Relaxed structures from a DFT study of the gas-phase ligand exchange MoCl4 + Al(N(CH3)2)3 → Mo(N(CH3)2)Cl3 + Al(N(CH3)2)2Cl

They can include metastable forms and fragments. Learned potentials proposed many of the starting structures.

A free molecule (2 C, 3 Cl, 6 H, 1 Mo and 1 N atoms, triplet), relaxed in ωB97X-D3(BJ):
13
pbc="F F F"
Mo -0.238 1.621 0.342
C 1.305 -0.937 -0.13
H 2.164 -0.283 0.064
H 1.302 -1.757 0.609
H 1.404 -1.373 -1.139
N 0.073 -0.173 -0.034
C -1.163 -0.908 -0.268
H -1.287 -1.716 0.473
H -1.184 -1.33 -1.287
H -2.033 -0.231 -0.171
Cl -1.208 1.875 2.378
Cl -0.967 2.734 -1.496
Cl 1.832 2.477 0.659

A free molecule (2 C, 3 Cl, 6 H, 1 Mo and 1 N atoms, singlet), relaxed in ωB97X-D3(BJ):
13
pbc="F F F"
Mo 1.229 -1.139 -0.267
C -1.43 0.201 -0.657
H -2.24 0.11 0.087
H -1.538 -0.594 -1.404
H -1.521 1.181 -1.156
N -0.136 0.091 -0.002
C 0.135 1.095 1.02
H 1.135 0.932 1.458
H 0.118 2.109 0.586
H -0.605 1.03 1.836
Cl 2.987 -0.056 -1.193
Cl 1.378 -2.434 1.582
Cl 0.488 -2.525 -1.889

The products' complex (1 Al, 6 C, 4 Cl, 18 H, 1 Mo and 3 N atoms, triplet), relaxed in ωB97X-D3(BJ):
33
pbc="F F F"
Mo 0.484 1.693 -1.803
Cl 2.723 1.823 -2.01
Cl -2.494 1.222 0.798
Cl 0.136 1.566 -4.096
Cl -0.609 3.608 -1.482
Al -0.686 0.15 0.459
C -1.865 -0.133 -2.161
H -1.727 -0.285 -3.24
H -2.448 -0.965 -1.733
H -2.425 0.795 -1.995
N -0.552 -0.061 -1.479
C 0.311 -1.18 -1.917
H -0.103 -2.133 -1.552
H 1.326 -1.072 -1.508
H 0.38 -1.201 -3.015
C 0.543 -2.315 1.368
H 0.195 -3.333 1.096
H 1.315 -2.032 0.639
H 1.043 -2.401 2.354
N -0.55 -1.366 1.396
C -1.566 -1.774 2.354
H -2.397 -1.055 2.377
H -1.152 -1.846 3.379
H -1.985 -2.768 2.101
C 0.594 2.582 1.268
H 1.367 3.332 1.034
H -0.392 3.034 1.125
H 0.695 2.296 2.329
N 0.756 1.393 0.407
C 2.02 0.737 0.8
H 2.86 1.444 0.742
H 1.947 0.352 1.831
H 2.257 -0.105 0.137

An intermediate (1 Al, 6 C, 4 Cl, 18 H, 1 Mo and 3 N atoms, triplet), relaxed in ωB97X-D3(BJ):
33
pbc="F F F"
Mo -0.001 2.042 -1.46
Cl 0.812 4.017 -0.686
Cl -1.65 1.922 0.565
Cl 1.584 1.666 -3.074
Cl -1.56 2.705 -2.979
Al -0.406 0.063 0.438
C -2.192 -0.18 -1.775
H -2.323 -0.071 -2.862
H -2.542 -1.183 -1.476
H -2.808 0.577 -1.281
N -0.762 -0.025 -1.421
C -0.02 -1.051 -2.181
H -0.431 -2.049 -1.955
H 1.043 -1.052 -1.931
H -0.108 -0.863 -3.262
C 0.421 -1.819 2.403
H 0.527 -2.91 2.242
H 1.391 -1.356 2.161
H 0.237 -1.662 3.484
N -0.636 -1.255 1.588
C -1.941 -1.822 1.869
H -2.718 -1.342 1.252
H -2.231 -1.681 2.928
H -1.973 -2.909 1.658
C 1.484 1.842 1.42
H 2.265 2.583 1.196
H 0.595 2.381 1.764
H 1.843 1.189 2.235
N 1.191 1.027 0.218
C 2.468 0.416 -0.191
H 3.191 1.205 -0.452
H 2.889 -0.184 0.634
H 2.36 -0.222 -1.07
